Relaxed structures: Si0.96875Ge0.03125/Si0.3125Ge0.6875 on Si0.75Ge0.25(001)

Each layer is strained to the substrate's lattice, and an alloy is one quasirandom cell.

A superlattice of the two layers (Ge35Si61), relaxed in r2SCAN:
96
Lattice="7.7584 0 0 0 7.7584 0 0 0 33.1213" pbc="T T T"
Si 3.882 0.023 0.673
Si 7.756 0.004 0.712
Si 0.005 3.876 0.704
Si 3.874 3.856 0.669
Si 1.949 0.004 2.027
Si 5.809 0.004 2.037
Si 1.947 3.875 2.033
Si 5.811 3.875 2.025
Si 1.943 1.935 3.377
Si 5.816 1.942 3.383
Si 1.945 5.823 3.369
Si 5.814 5.816 3.375
Si 0.004 1.936 4.722
Si 3.875 1.936 4.727
Si 0.004 5.822 4.715
Si 3.875 5.822 4.724
Si 3.879 -0.001 6.078
Si 0.024 3.881 6.054
Si 3.855 3.88 6.057
Si 0 7.757 6.074
Si 1.939 0 7.424
Si 5.819 0 7.425
Si 1.939 3.88 7.423
Ge 5.819 3.88 7.425
Si 1.94 1.939 8.772
Si 5.818 1.915 8.793
Si 1.94 5.819 8.772
Si 5.818 5.843 8.793
Si 0.003 1.936 10.125
Si 3.876 1.936 10.129
Si 0.003 5.823 10.123
Si 3.876 5.823 10.128
Si 0.005 -0.001 11.471
Si 3.874 0 11.479
Si 3.881 3.88 11.473
Si 7.756 3.88 11.465
Si 1.935 -0.001 12.822
Si 5.824 -0.001 12.814
Si 1.935 3.88 12.811
Si 5.824 3.88 12.822
Si 1.933 1.942 14.157
Si 5.826 1.935 14.164
Si 1.927 5.816 14.161
Si 5.832 5.824 14.167
Si 0.004 1.936 15.521
Si 3.876 1.938 15.482
Si 0.004 5.822 15.535
Si 3.876 5.822 15.482
Si 0.024 0.009 16.885
Ge 3.852 0 16.876
Si 0.001 3.87 16.865
Ge 3.879 3.88 16.864
Si 1.916 0.009 18.273
Ge 5.841 0.007 18.276
Ge 1.91 3.871 18.282
Ge 5.849 3.872 18.284
Ge 1.954 1.908 19.714
Ge 5.802 1.935 19.739
Ge 5.832 5.823 19.712
Ge 1.926 5.85 19.679
Si 3.872 1.935 21.128
Ge 3.868 5.822 21.122
Ge 0.004 1.908 21.168
Ge 0.011 5.851 21.154
Ge 3.873 0.027 22.547
Ge 3.868 3.851 22.542
Ge 0.008 3.888 22.566
Si 0.006 7.75 22.571
Ge 1.913 0.003 23.992
Ge 1.939 3.876 24.016
Ge 5.816 3.903 23.991
Ge 5.844 7.734 23.966
Si 1.904 1.934 25.394
Ge 5.859 1.93 25.4
Si 1.956 5.824 25.388
Si 5.802 5.829 25.393
Si 3.875 5.831 26.732
Si 0.032 1.934 26.807
Ge 3.85 1.93 26.755
Ge 0.005 5.823 26.783
Ge 3.876 3.911 28.142
Si 0.03 0.022 28.179
Si 0.007 3.855 28.154
Ge 3.848 7.727 28.173
Si 1.917 0 29.571
Ge 5.843 0.006 29.561
Ge 1.916 3.879 29.568
Ge 5.845 3.873 29.558
Ge 1.964 1.913 30.995
Ge 5.794 1.94 31.017
Ge 1.925 5.845 30.981
Ge 5.834 5.818 30.993
Ge 0.004 1.936 32.437
Si 3.874 1.936 32.425
Ge 3.877 5.821 32.419
Ge 0.003 5.823 32.451
